Relaxed structures from a DFT study of these cases:
- tetraisopropoxohafnium adsorbed on amorphous TiO2 with 4.1 OH per nm²
- the reaction O-H* + Hf(OiPr)4 → O-Hf(OiPr)3* + iPrOH (Hf(OiPr)4 = tetraisopropoxohafnium) on amorphous TiO2 with 4.1 OH per nm²
- the reaction Hf(OiPr)4 → Hf(OiPr)3* + OiPr* (Hf(OiPr)4 = tetraisopropoxohafnium) on amorphous TiO2 with 4.1 OH per nm²

They can include metastable forms and reference structures, such as a clean host or a free molecule. Learned potentials proposed many of the starting structures, and made any amorphous part.

A slab (C9H26HfO78Ti36), relaxed in r2SCAN+rVV10 with the first 47 atoms held:
150
Lattice="13 0 0 -6.5 11.2583 0 0 0 35" pbc="T T F"
O 7.145 3.862 6
O -3.152 5.491 6.403
O 4.19 3.112 6.476
O 3.922 0.177 6.751
Ti 8.773 4.061 6.781
O -2.293 8.465 6.923
O 9.6 2.466 7.042
Ti 5.65 3.967 7.069
Ti -2.344 6.75 7.475
Ti 3.905 1.723 7.724
O 5.365 5.664 7.66
Ti -2.189 10.043 7.885
O -0.652 6.258 7.987
Ti 9.406 1.253 8.396
O 8.118 4.448 8.43
O 4.618 8.38 8.356
O 4.009 11.092 8.418
O 5.609 2.754 8.466
O 7.615 0.843 8.588
O 2.293 1.978 8.579
O -0.467 9.516 8.633
O -3.709 9.711 8.83
Ti 5.281 6.845 9.042
O 4.681 0.531 9.054
O -3.212 6.684 9.059
O 7.301 7.459 9.077
O 1.489 4.777 9.332
O 6.505 10.214 9.357
Ti 4.756 9.804 9.48
Ti 6.247 1.338 9.596
Ti 8.244 5.801 9.605
Ti 0.101 5.889 9.558
Ti -5.105 9.102 9.731
O 9.809 2.031 9.945
O 3.756 6.204 9.909
Ti 1.299 1.832 10.098
Ti 0.307 9.35 10.187
O 2.165 9.78 10.227
O -0.526 1.768 10.281
O 6.402 5.481 10.282
O 0.693 7.411 10.531
Ti 2.87 4.807 10.566
O -1.097 5.112 10.661
O 4.293 3.589 10.766
O 5.373 8.192 10.752
O -0.17 11.157 10.923
O 1.778 0.325 10.963
O 6.76 2.565 11.083
O 8.895 5.028 11.149
Ti 10.991 1.42 11.204
O 1.81 3.078 11.343
O -1.383 8.981 11.254
O 4.386 10.722 11.271
O -4.389 8.76 11.433
Ti 5.798 4.276 11.461
Ti -2.457 4.943 11.824
Ti 2.678 10.112 11.961
O 10.689 3.05 12.145
O 1.948 5.513 12.094
O 8.767 0.714 12.158
Ti 1.497 7.287 12.295
Ti -2.823 8.571 12.32
O 4.654 5.587 12.399
Ti 5.074 7.495 12.35
O 3.115 8.113 12.357
O 0.926 9.351 12.427
O -2.449 6.756 12.505
Ti -0.747 10.422 12.611
Ti 2.157 0.091 12.729
Ti 7.445 1.814 12.668
O -2.687 10.618 12.72
O 6.82 6.955 12.863
O 11.882 1.189 13.131
Ti 1.874 3.401 13.219
O 6.353 3.92 13.317
O 6.274 0.714 13.493
O 5.465 8.917 13.493
O 2.175 1.652 13.593
O -5.571 10.328 13.601
O -2.202 4.754 13.769
O 0.471 6.861 13.846
Ti -1.451 2.987 13.869
O 0.256 3.673 13.945
H 0.23 5.925 13.946
Ti 7.331 8.301 13.922
O -1.194 9.105 13.916
O -3.758 8.162 14.044
O 3.443 10.419 13.991
Ti 5.478 10.762 13.961
O 8.357 2.566 14.144
Ti 4.74 5.013 14.246
O 3.201 4.091 14.252
Ti -2.938 6.416 14.406
O 4.449 6.697 14.828
Ti 7.452 4.144 15.012
O 8.52 5.575 14.967
H 7.072 0.307 15.191
Ti -0.415 8.248 15.27
O 1.393 8.815 15.332
O 10.759 2.495 15.399
O -1.658 6.853 15.552
O 6.841 7.799 15.55
Ti 2.667 9.995 15.57
O 7.896 0.302 15.71
O 5.842 4.531 15.702
O 5.688 10.947 15.654
Ti 9.031 1.921 15.795
H 10.862 0.665 16.178
H 0.685 1.876 16.201
Ti 5.188 7.597 16.343
O 8.149 3.213 16.548
O 3.951 9.032 16.538
O 10.065 0.43 16.723
O -0.871 9.195 16.76
H 2.026 0.941 16.863
H -4.343 8.889 16.913
C 1.399 1.822 17.022
H 2.035 2.709 16.987
H -1.768 9.166 17.108
H 5.296 5.415 17.193
O 5.039 6.285 17.558
O 6.139 8.752 17.842
Hf 5.112 10.491 17.796
C -4.452 9.01 17.992
H 7.409 7.204 18.223
H -4.539 10.073 18.226
H 1.878 8.827 18.313
O -0.186 0.605 18.363
C 0.676 1.726 18.355
H 1.441 10.552 18.426
H 0.044 2.617 18.481
C 7.325 8.261 18.494
H -3.561 8.616 18.49
C 1.639 9.643 19
O 3.935 10.289 19.289
H 2.281 0.764 19.429
C 1.631 1.636 19.532
H 0.717 9.379 19.52
H 2.261 2.526 19.58
C 7.134 8.387 19.992
C 2.784 9.856 19.978
H 3.402 7.795 20.06
H 6.237 7.852 20.304
H 7.032 9.439 20.275
H 1.079 1.548 20.467
H 7.992 7.971 20.522
H 2.506 10.649 20.686
C 3.113 8.59 20.752
H 2.249 8.253 21.329
H 3.941 8.768 21.44

A slab (C9H26HfO78Ti36), relaxed in r2SCAN+rVV10 with the first 47 atoms held:
150
Lattice="13 0 0 -6.5 11.2583 0 0 0 35" pbc="T T F"
O 7.145 3.862 6
O -3.152 5.491 6.403
O 4.19 3.112 6.476
O 3.922 0.177 6.751
Ti 8.773 4.061 6.781
O -2.293 8.465 6.923
O 9.6 2.466 7.042
Ti 5.65 3.967 7.069
Ti -2.344 6.75 7.476
Ti 3.905 1.723 7.724
O 5.365 5.664 7.66
Ti -2.189 10.043 7.885
O -0.652 6.258 7.987
Ti 9.406 1.253 8.396
O 8.118 4.448 8.43
O 4.618 8.38 8.356
O 4.009 11.092 8.418
O 5.609 2.754 8.466
O 7.615 0.843 8.588
O 2.293 1.978 8.579
O -0.467 9.516 8.633
O -3.709 9.711 8.83
Ti 5.281 6.845 9.042
O 4.681 0.531 9.054
O -3.212 6.684 9.059
O 7.301 7.459 9.077
O 1.489 4.777 9.332
O 6.505 10.214 9.358
Ti 4.756 9.804 9.48
Ti 6.247 1.338 9.596
Ti 8.244 5.801 9.605
Ti 0.102 5.889 9.558
Ti -5.104 9.102 9.731
O 9.808 2.031 9.945
O 3.756 6.204 9.909
Ti 1.299 1.832 10.098
Ti 0.307 9.35 10.187
O 2.165 9.78 10.227
O -0.526 1.768 10.281
O 6.402 5.481 10.282
O 0.693 7.411 10.531
Ti 2.87 4.807 10.566
O -1.097 5.112 10.661
O 4.293 3.589 10.766
O 5.373 8.192 10.752
O -0.17 11.157 10.923
O 1.778 0.325 10.963
O 6.778 2.575 11.058
O 8.905 5.019 11.143
Ti 10.989 1.419 11.192
O 1.808 3.076 11.348
O -1.385 8.983 11.252
O 4.394 10.718 11.29
O -4.396 8.765 11.444
Ti 5.808 4.266 11.463
Ti -2.453 4.935 11.829
Ti 2.647 10.138 11.956
O 10.702 3.037 12.149
O 1.958 5.514 12.099
O 8.751 0.718 12.154
Ti 1.503 7.292 12.3
Ti 5.075 7.48 12.345
Ti -2.817 8.566 12.321
O 4.685 5.579 12.414
O 3.118 8.121 12.382
O 0.928 9.366 12.437
O -2.46 6.747 12.511
Ti -0.765 10.443 12.605
Ti 2.154 0.116 12.732
Ti 7.446 1.877 12.682
O -2.702 10.622 12.712
O 6.825 6.984 12.875
O 11.942 1.161 13.085
Ti 1.899 3.423 13.228
O 6.402 3.878 13.299
O 6.225 0.772 13.439
O 5.466 8.959 13.443
O 2.209 1.669 13.607
O -5.595 10.384 13.624
O -2.191 4.743 13.782
O 0.464 6.892 13.837
Ti -1.446 2.993 13.876
Ti 7.355 8.355 13.895
O -1.194 9.126 13.905
Ti 5.385 10.768 13.871
O 0.275 3.654 13.96
H 0.231 5.957 13.959
O -3.751 8.17 14.048
O 3.482 10.478 14.021
O 8.417 2.553 14.137
O 3.224 4.12 14.256
Ti 4.8 5.003 14.272
Ti -2.946 6.41 14.422
O 4.554 6.691 14.847
H 7.061 0.384 14.882
O 8.542 5.546 15.012
Ti 7.531 4.062 15.074
Ti -0.448 8.287 15.302
O 10.825 2.379 15.373
O 1.34 8.802 15.444
O 7.81 0.308 15.503
O 6.889 7.914 15.543
O -1.661 6.847 15.552
Ti 2.606 10.041 15.607
O 5.884 4.451 15.706
O 5.779 10.995 15.689
Ti 9.111 1.772 15.82
H 0.091 0.239 15.854
H 0.485 2.265 16.298
Ti 5.254 7.675 16.359
O 3.947 9.057 16.474
O 8.237 3.116 16.557
O 9.767 0.259 16.791
O -1.007 9.224 16.755
H -4.43 9.113 16.909
H 1.81 1.276 16.978
H -1.92 9.188 17.057
C 1.148 2.129 17.156
H 1.774 3.021 17.224
H 5.442 5.465 17.154
O 5.207 6.332 17.546
O 6.046 8.913 17.816
Hf 4.841 10.607 17.806
C -4.568 9.329 17.97
H -4.724 10.402 18.101
O 12.531 0.772 18.306
C 0.337 1.923 18.428
H 7.399 7.486 18.354
H 1.827 8.715 18.416
C 7.246 8.557 18.525
H -3.664 9.048 18.518
H -0.336 2.782 18.555
H 1.284 10.402 18.573
C 1.549 9.499 19.128
O 3.811 10.264 19.377
H 1.918 0.971 19.549
C 1.218 1.803 19.659
H 0.658 9.163 19.662
H 1.795 2.717 19.81
C 7.035 8.803 20.006
H 3.439 7.742 20.137
C 2.699 9.763 20.087
H 6.865 9.866 20.198
H 6.171 8.243 20.362
H 0.607 1.625 20.545
H 7.914 8.488 20.572
C 3.112 8.511 20.842
H 2.394 10.534 20.807
H 2.276 8.118 21.423
H 3.934 8.73 21.523

A slab (C12H34HfO79Ti36), relaxed in r2SCAN+rVV10 with the first 47 atoms held:
162
Lattice="13 0 0 -6.5 11.2583 0 0 0 35" pbc="T T F"
O 7.145 3.862 6
O -3.152 5.491 6.403
O 4.19 3.112 6.476
O 3.922 0.177 6.751
Ti 8.773 4.061 6.781
O -2.293 8.465 6.923
O 9.6 2.466 7.042
Ti 5.65 3.967 7.07
Ti -2.344 6.75 7.476
Ti 3.905 1.723 7.724
O 5.365 5.664 7.66
Ti -2.189 10.043 7.885
O -0.652 6.258 7.987
Ti 9.406 1.253 8.396
O 8.118 4.448 8.43
O 4.618 8.38 8.356
O 4.009 11.092 8.418
O 5.609 2.754 8.466
O 7.615 0.843 8.588
O 2.293 1.978 8.579
O -0.467 9.516 8.633
O -3.709 9.711 8.83
Ti 5.281 6.845 9.042
O 4.681 0.531 9.054
O -3.212 6.684 9.059
O 7.301 7.459 9.077
O 1.489 4.777 9.332
O 6.505 10.214 9.358
Ti 4.756 9.804 9.48
Ti 6.247 1.338 9.596
Ti 8.244 5.801 9.605
Ti 0.102 5.889 9.558
Ti -5.104 9.102 9.731
O 9.808 2.031 9.946
O 3.756 6.204 9.909
Ti 1.299 1.832 10.098
Ti 0.307 9.35 10.187
O 2.165 9.78 10.227
O -0.526 1.768 10.281
O 6.402 5.481 10.282
O 0.693 7.411 10.531
Ti 2.87 4.807 10.566
O -1.097 5.112 10.661
O 4.293 3.589 10.766
O 5.373 8.192 10.752
O -0.17 11.157 10.923
O 1.778 0.325 10.963
O 6.766 2.562 11.092
O 8.916 5.029 11.147
Ti 10.987 1.443 11.206
O -1.409 8.97 11.237
O 1.81 3.083 11.337
O 4.394 10.739 11.271
Ti 5.803 4.256 11.445
O -4.399 8.807 11.441
Ti -2.448 4.971 11.85
Ti 2.679 10.117 11.934
O 8.78 0.705 12.145
O 1.971 5.517 12.097
O 10.687 3.08 12.181
Ti 1.509 7.294 12.261
O 3.126 8.133 12.347
Ti -2.82 8.588 12.335
O 4.67 5.587 12.362
Ti 5.057 7.509 12.356
O 0.946 9.305 12.39
O -2.523 6.762 12.539
Ti 2.153 0.049 12.719
Ti 7.42 1.754 12.667
Ti -0.733 10.293 12.707
O -2.7 10.6 12.763
O 6.762 6.997 13.005
O 11.921 1.213 13.099
Ti 1.879 3.361 13.207
O 6.282 3.887 13.332
O 5.415 9.009 13.445
O 6.296 0.639 13.534
O 2.167 1.62 13.574
O -5.618 10.353 13.631
O 0.387 6.807 13.746
O -2.155 4.812 13.845
Ti -1.452 3.037 13.895
O -1.186 8.975 13.853
Ti 5.44 10.832 13.922
O 0.281 3.675 13.952
H 0.381 5.858 13.962
Ti 7.256 8.377 14.033
O 3.498 10.574 14.041
O 8.319 2.545 14.129
O -3.86 8.178 14.068
O 3.228 4.017 14.241
Ti 4.737 4.964 14.188
Ti -3.027 6.459 14.435
O 4.311 6.697 14.657
O 8.447 5.58 14.892
Ti 7.414 4.125 15.019
H 7.093 0.373 15.052
O 1.352 9.067 15.14
Ti -0.133 8.026 15.333
H 4.256 0.606 15.446
O 10.765 2.458 15.386
Ti 2.71 10.128 15.62
O 7.8 0.369 15.732
O 5.825 4.653 15.688
O -2.008 7.155 15.743
O 6.617 8.113 15.696
O 5.794 11.109 15.686
Ti 9.039 1.901 15.8
H 1.795 0.656 15.879
H 6.432 10.516 16.115
Ti 4.918 7.567 16.151
C 3.843 0.941 16.4
H 3.752 2.03 16.366
O 8.141 3.229 16.526
H -0.701 4.482 16.526
O 0.529 6.841 16.495
O 3.838 8.968 16.468
O -3.935 10.143 16.515
O -0.928 9.279 16.616
C 2.488 0.298 16.651
O 9.852 0.401 16.82
H 10.826 0.384 16.826
H 1.042 4.24 16.756
H -0.516 10.128 16.797
Hf -2.913 8.61 17.144
H 4.541 0.685 17.205
C 0.124 4.596 17.23
H 5.297 5.629 17.471
H 10.037 4.939 17.591
C 0.276 6.049 17.639
O 4.884 6.496 17.603
O 8.781 7.258 17.558
H 7.628 5.591 17.66
C 1.93 0.656 18.018
H 1.822 1.738 18.119
H -0.087 3.975 18.103
H -0.675 6.397 18.075
H 0.95 0.197 18.169
H 2.353 5.945 18.215
C 8.364 6.125 18.277
C 9.546 5.201 18.53
C 1.399 6.269 18.636
H 2.598 0.294 18.803
H 1.484 7.326 18.894
O -2.35 8.976 18.95
H 9.222 4.277 19.013
H -2.73 5.701 19.181
H -0.334 9.222 19.192
H 6.859 7.223 19.361
H 5.042 0.128 19.643
H 1.208 5.704 19.551
C 7.703 6.567 19.572
C -1.255 9.239 19.798
H 7.337 5.704 20.134
H 8.427 7.106 20.187
H -1.051 7.17 20.382
C -1.411 10.617 20.417
C -1.162 8.148 20.853
H -2.333 10.66 21
H -0.571 10.845 21.076
H -2.07 8.138 21.459
H -0.304 8.313 21.508

A slab (H6O75Ti36), relaxed in r2SCAN+rVV10 with the first 47 atoms held:
117
Lattice="13 0 0 -6.5 11.2583 0 0 0 35" pbc="T T F"
O 7.145 3.862 6
O -3.152 5.491 6.403
O 4.19 3.112 6.476
O 3.922 0.177 6.751
Ti 8.773 4.061 6.781
O -2.293 8.465 6.923
O 9.6 2.466 7.042
Ti 5.65 3.967 7.069
Ti -2.344 6.75 7.475
Ti 3.905 1.723 7.724
O 5.365 5.664 7.66
Ti -2.189 10.043 7.885
O -0.652 6.258 7.987
Ti 9.406 1.253 8.396
O 8.118 4.448 8.43
O 4.618 8.38 8.356
O 4.009 11.092 8.418
O 5.609 2.754 8.466
O 7.615 0.843 8.588
O 2.293 1.978 8.579
O -0.467 9.516 8.633
O -3.709 9.711 8.83
Ti 5.281 6.845 9.042
O 4.681 0.531 9.054
O -3.212 6.684 9.059
O 7.301 7.459 9.077
O 1.489 4.777 9.332
O 6.505 10.214 9.357
Ti 4.756 9.804 9.48
Ti 6.247 1.338 9.596
Ti 8.244 5.801 9.605
Ti 0.101 5.889 9.558
Ti -5.105 9.102 9.731
O 9.809 2.031 9.945
O 3.756 6.204 9.909
Ti 1.299 1.832 10.098
Ti 0.307 9.35 10.187
O 2.165 9.78 10.227
O -0.526 1.768 10.281
O 6.402 5.481 10.282
O 0.693 7.411 10.531
Ti 2.87 4.807 10.566
O -1.097 5.112 10.661
O 4.293 3.589 10.766
O 5.373 8.192 10.752
O -0.17 11.157 10.923
O 1.778 0.325 10.963
O 6.782 2.571 11.071
Ti 10.988 1.425 11.197
O 8.904 5.041 11.156
O 1.807 3.08 11.345
O -1.382 8.98 11.275
O 4.387 10.726 11.273
Ti 5.808 4.258 11.444
O -4.392 8.746 11.428
Ti -2.452 4.952 11.838
Ti 2.663 10.131 11.959
O 10.703 3.056 12.148
O 1.959 5.52 12.099
O 8.768 0.722 12.161
Ti 1.509 7.297 12.298
Ti -2.837 8.577 12.324
O 4.686 5.589 12.363
Ti 5.072 7.503 12.361
O 3.124 8.131 12.358
O 0.932 9.356 12.429
O -2.437 6.765 12.531
Ti -0.751 10.425 12.625
Ti 2.149 0.091 12.732
Ti 7.454 1.848 12.682
O -2.702 10.608 12.721
O 6.798 6.986 12.994
O 11.917 1.184 13.088
Ti 1.873 3.394 13.217
O 6.338 3.895 13.314
O 6.25 0.75 13.463
O 5.46 8.988 13.45
O 2.162 1.647 13.596
O -5.581 10.342 13.618
O -2.221 4.747 13.794
Ti -1.455 3 13.882
O 0.259 3.677 13.95
O 0.492 6.893 13.857
Ti 5.411 10.803 13.917
H 0.246 5.96 13.97
Ti 7.324 8.365 14.005
O -1.163 9.169 13.971
O 3.482 10.489 14.02
O 8.38 2.606 14.129
O -3.775 8.184 14.058
O 3.253 4.036 14.217
Ti 4.782 4.958 14.191
Ti -2.924 6.438 14.429
O 4.385 6.7 14.655
H 7.074 0.365 15.013
O 8.526 5.623 15.011
Ti 7.496 4.163 15.055
Ti -0.371 8.279 15.312
O 10.783 2.404 15.377
O 1.402 8.863 15.37
O -1.634 6.861 15.548
O 7.859 0.34 15.589
Ti 2.701 10.046 15.637
O 5.88 4.669 15.678
O 6.729 8.144 15.693
O 5.787 11.11 15.662
Ti 9.056 1.87 15.802
Ti 5.019 7.569 16.142
H 6.273 10.415 16.129
O 3.974 8.993 16.439
O 8.175 3.211 16.536
O 9.82 0.35 16.825
H 10.791 0.336 16.87
O -0.833 9.118 16.851
H -1.648 8.945 17.329
H 5.365 5.65 17.527
O 5.004 6.543 17.615

A slab (C9H26HfO78Ti36), relaxed in r2SCAN+rVV10 with the first 47 atoms held:
150
Lattice="13 0 0 -6.5 11.2583 0 0 0 35" pbc="T T F"
O 7.145 3.862 6
O -3.152 5.491 6.403
O 4.19 3.112 6.476
O 3.922 0.177 6.751
Ti 8.773 4.061 6.781
O -2.293 8.465 6.923
O 9.6 2.466 7.042
Ti 5.65 3.967 7.069
Ti -2.344 6.75 7.476
Ti 3.905 1.723 7.724
O 5.365 5.664 7.66
Ti -2.189 10.043 7.885
O -0.652 6.258 7.987
Ti 9.406 1.253 8.396
O 8.118 4.448 8.43
O 4.618 8.38 8.356
O 4.009 11.092 8.418
O 5.609 2.754 8.466
O 7.615 0.843 8.588
O 2.293 1.978 8.579
O -0.467 9.516 8.633
O -3.709 9.711 8.83
Ti 5.281 6.845 9.042
O 4.681 0.531 9.054
O -3.212 6.684 9.059
O 7.301 7.459 9.077
O 1.489 4.777 9.332
O 6.505 10.214 9.358
Ti 4.756 9.804 9.48
Ti 6.247 1.338 9.596
Ti 8.244 5.801 9.605
Ti 0.102 5.889 9.558
Ti -5.104 9.102 9.731
O 9.808 2.031 9.945
O 3.756 6.204 9.909
Ti 1.299 1.832 10.098
Ti 0.307 9.35 10.187
O 2.165 9.78 10.227
O -0.526 1.768 10.281
O 6.402 5.481 10.282
O 0.693 7.411 10.531
Ti 2.87 4.807 10.566
O -1.097 5.112 10.661
O 4.293 3.589 10.766
O 5.373 8.192 10.752
O -0.17 11.157 10.923
O 1.778 0.325 10.963
O 6.784 2.562 11.069
Ti 10.992 1.428 11.206
O 8.897 5.046 11.157
O -1.395 8.985 11.247
O 1.808 3.089 11.332
O 4.371 10.72 11.298
Ti 5.819 4.246 11.433
O -4.373 8.761 11.424
Ti -2.456 4.953 11.837
Ti 2.636 10.156 11.971
O 10.694 3.064 12.139
O 1.978 5.523 12.104
O 8.732 0.717 12.168
Ti 1.52 7.302 12.281
Ti -2.812 8.581 12.32
O 4.726 5.577 12.384
Ti 5.082 7.502 12.366
O 3.116 8.132 12.373
O 0.908 9.348 12.416
O -2.445 6.766 12.534
Ti -0.75 10.478 12.605
Ti 2.133 0.075 12.723
Ti 7.427 1.867 12.718
O -2.687 10.622 12.742
O 6.819 7.028 12.957
O 11.901 1.187 13.079
Ti 1.87 3.402 13.2
O 6.378 3.854 13.306
O 6.193 0.785 13.439
O 5.402 8.972 13.502
O 2.076 1.646 13.572
O -5.597 10.313 13.552
O -2.213 4.76 13.79
O 0.468 6.835 13.837
Ti -1.43 2.991 13.864
O 0.275 3.736 13.939
H 0.219 5.897 13.922
O -1.192 9.1 13.912
Ti 5.269 10.792 13.939
Ti 7.341 8.401 13.98
O 8.42 2.577 14.143
O -3.775 8.172 14.068
O 3.295 3.976 14.193
Ti 4.828 4.888 14.193
O 3.441 10.585 14.172
Ti -2.936 6.424 14.435
O 4.44 6.622 14.693
O 8.529 5.596 15.029
H 3.823 1.478 15.142
Ti 7.547 4.098 15.092
Ti -0.335 8.204 15.154
O 1.348 8.881 15.259
O 10.85 2.417 15.359
O -1.648 6.891 15.574
H -3.317 10.386 15.577
O 5.855 11.087 15.647
O 5.905 4.556 15.696
O 6.792 8.153 15.693
H 1.78 0.183 15.828
O 7.836 0.39 15.833
Ti 9.117 1.8 15.802
Ti 2.653 10 15.944
Ti 5.113 7.523 16.126
H 6.329 10.356 16.071
C 3.677 1.152 16.176
C -3.727 11.188 16.199
O 4.027 8.917 16.435
H 2.132 2.607 16.545
O 8.257 3.162 16.56
H 11.022 0.398 16.677
O 4.938 0.791 16.684
O 10.054 0.413 16.818
O -0.879 9.244 16.809
H -1.835 9.168 16.916
C 3.088 2.301 16.974
H 3.76 3.16 16.961
H -3.83 10.823 17.227
Hf 0.012 11.134 17.258
H 5.466 5.605 17.503
O 5.131 6.507 17.618
O 1.681 9.848 17.662
H 2.507 7.248 17.836
H 2.921 2 18.011
H 0.737 7.353 18.007
C 1.693 7.561 18.49
H 5.464 2.94 18.601
C 1.813 9.033 18.841
O 6.71 0.603 19.021
H 7.173 3.214 18.972
H 3.964 9.094 18.951
C 6.211 2.926 19.398
H 1.747 6.959 19.4
H 0.972 9.314 19.489
C 3.104 9.38 19.556
H 3.147 10.452 19.749
H 4.198 1.075 19.816
C 6.29 1.534 20.003
H 5.927 3.659 20.155
H 3.157 8.845 20.506
C 4.966 1.081 20.593
H 7.055 1.528 20.791
H 5.055 0.074 21.004
H 4.645 1.754 21.39

A slab (C12H34HfO79Ti36), relaxed in r2SCAN+rVV10 with the first 47 atoms held:
162
Lattice="13 0 0 -6.5 11.2583 0 0 0 35" pbc="T T F"
O 7.145 3.862 6
O -3.152 5.491 6.403
O 4.19 3.112 6.476
O 3.922 0.177 6.751
Ti 8.773 4.061 6.781
O -2.293 8.465 6.923
O 9.6 2.466 7.042
Ti 5.65 3.967 7.07
Ti -2.344 6.75 7.476
Ti 3.905 1.723 7.724
O 5.365 5.664 7.66
Ti -2.189 10.043 7.885
O -0.652 6.258 7.987
Ti 9.406 1.253 8.396
O 8.118 4.448 8.43
O 4.618 8.38 8.356
O 4.009 11.092 8.418
O 5.609 2.754 8.466
O 7.615 0.843 8.588
O 2.293 1.978 8.579
O -0.467 9.516 8.633
O -3.709 9.711 8.83
Ti 5.281 6.845 9.042
O 4.681 0.531 9.054
O -3.212 6.684 9.059
O 7.301 7.459 9.077
O 1.489 4.777 9.332
O 6.505 10.214 9.358
Ti 4.756 9.804 9.48
Ti 6.247 1.338 9.596
Ti 8.244 5.801 9.605
Ti 0.102 5.889 9.558
Ti -5.104 9.102 9.731
O 9.808 2.031 9.946
O 3.756 6.204 9.909
Ti 1.299 1.832 10.098
Ti 0.307 9.35 10.187
O 2.165 9.78 10.227
O -0.526 1.768 10.281
O 6.402 5.481 10.282
O 0.693 7.411 10.531
Ti 2.87 4.807 10.566
O -1.097 5.112 10.661
O 4.293 3.589 10.766
O 5.373 8.192 10.752
O -0.17 11.157 10.923
O 1.778 0.325 10.963
O 6.782 2.545 11.078
Ti 10.988 1.438 11.214
O 8.908 5.048 11.157
O -1.386 8.99 11.242
O 1.8 3.081 11.348
O 4.379 10.734 11.299
Ti 5.824 4.233 11.421
O -4.39 8.75 11.422
Ti -2.45 4.947 11.845
Ti 2.644 10.152 11.987
O 1.965 5.519 12.099
O 8.741 0.737 12.197
O 10.641 3.059 12.183
Ti 1.517 7.294 12.281
Ti -2.826 8.586 12.301
O 4.707 5.56 12.364
Ti 5.075 7.481 12.352
O 3.119 8.126 12.353
O 0.917 9.355 12.416
O -2.429 6.777 12.51
Ti -0.758 10.448 12.582
Ti 2.136 0.078 12.726
Ti 7.437 1.875 12.747
O -2.683 10.625 12.719
O 6.825 6.998 12.917
O 11.866 1.193 13.102
Ti 1.838 3.382 13.222
O 6.373 3.854 13.274
O 6.26 0.724 13.496
O 5.444 8.939 13.476
O -5.595 10.307 13.54
O 2.107 1.634 13.6
O -2.204 4.779 13.807
O 0.434 6.83 13.806
Ti -1.508 2.976 13.93
H 0.171 5.899 13.895
Ti 7.355 8.358 13.946
O -1.167 9.113 13.909
Ti 5.291 10.765 13.883
O 0.232 3.66 13.971
O -3.735 8.238 14.034
O 3.456 10.471 14.065
O 3.263 3.985 14.203
Ti 4.805 4.89 14.167
O 8.264 2.498 14.312
Ti -2.891 6.481 14.405
O 4.41 6.63 14.639
H 7.158 0.348 14.922
O 8.501 5.768 14.856
Ti 7.579 4.229 15.032
Ti -0.314 8.229 15.171
O 1.436 8.767 15.223
H 4.098 1.568 15.281
O 10.692 2.459 15.417
O -1.621 6.932 15.59
H -3.11 10.494 15.592
O 5.853 11.112 15.592
O 7.765 0.267 15.69
O 5.927 4.661 15.654
O 6.812 8.097 15.659
Ti 2.704 9.926 15.847
H 1.999 0.291 15.875
Ti 8.981 1.901 16.07
Ti 5.138 7.464 16.092
H 6.303 10.395 16.061
C 2.985 0.01 16.251
C 3.906 1.222 16.305
H 10.994 0.371 16.44
O 4.102 8.901 16.369
O 8.421 3.584 16.5
H 2.364 2.698 16.638
O 10.041 0.355 16.678
O -0.757 9.346 16.733
H -1.718 9.371 16.831
O 5.135 0.854 16.884
C 3.293 2.361 17.102
H 3.984 3.204 17.146
H -3.64 10.855 17.258
H 5.412 5.597 17.547
O 5.092 6.507 17.628
O 1.801 9.811 17.648
Hf 0.133 11.159 17.618
O 7.986 1.473 17.868
H 3.077 2.03 18.122
H 0.961 7.332 18.224
H 3.151 8.451 18.364
H 9.813 3.476 18.5
H 7.295 4.03 18.552
C 2.268 8.976 18.733
H 10.338 1.86 19.027
C 8.203 2.159 19.12
C 1.205 7.953 19.088
C 9.631 2.67 19.212
H 6.155 2.836 19.202
C 7.162 3.25 19.301
H 0.294 8.443 19.435
O -0.467 10.989 19.439
H 3.392 10.602 19.579
H -2.62 9.503 19.72
H 8.061 1.404 19.901
H 1.574 7.299 19.881
C 2.677 9.846 19.907
H 4.322 0.681 20.009
H 9.814 3.061 20.215
H 7.255 3.697 20.294
H 1.806 10.342 20.342
C -1.471 11.198 20.409
H 3.147 9.233 20.678
C -2.211 9.893 20.654
H -1.53 9.147 21.07
H -3.034 10.041 21.355
H 6.175 1.425 21.48
C 5.654 0.488 21.681
H -0.129 11.028 22.085
H 4.889 0.675 22.436
